Relaxed crystal structures

ThCo (I41/amd), relaxed in r2SCAN:
{"group": "I4_1/amd", "origin": 2, "cell": {"a": 3.796, "c": 22.692}, "sites": [["Th", "8e", 0, 0.25, 0.1838], ["Co", "8e", 0, 0.25, 0.0457]]}

LuCo (I41/amd), relaxed in r2SCAN:
{"group": "I4_1/amd", "origin": 2, "cell": {"a": 4.498, "c": 15.392}, "sites": [["Lu", "8e", 0, 0.25, 0.168], ["Co", "8c", 0, 0, 0]]}

GdCo (I41/amd), relaxed in r2SCAN:
{"group": "I4_1/amd", "origin": 2, "cell": {"a": 4.58, "c": 16.254}, "sites": [["Gd", "8e", 0, 0.25, 0.1691], ["Co", "8c", 0, 0, 0]]}

GdCo (R-3m), relaxed in r2SCAN:
{"group": "R-3m", "cell": {"a": 3.894, "c": 21.316}, "sites": [["Gd", "6c", 0, 0, 0.0902], ["Co", "6c", 0, 0, 0.3327]]}

GdCo (P63/mmc), relaxed in r2SCAN:
{"group": "P6_3/mmc", "cell": {"a": 4.656, "c": 4.555}, "sites": [["Gd", "2c", "1/3", "2/3", 0.25], ["Co", "2a", 0, 0, 0]]}
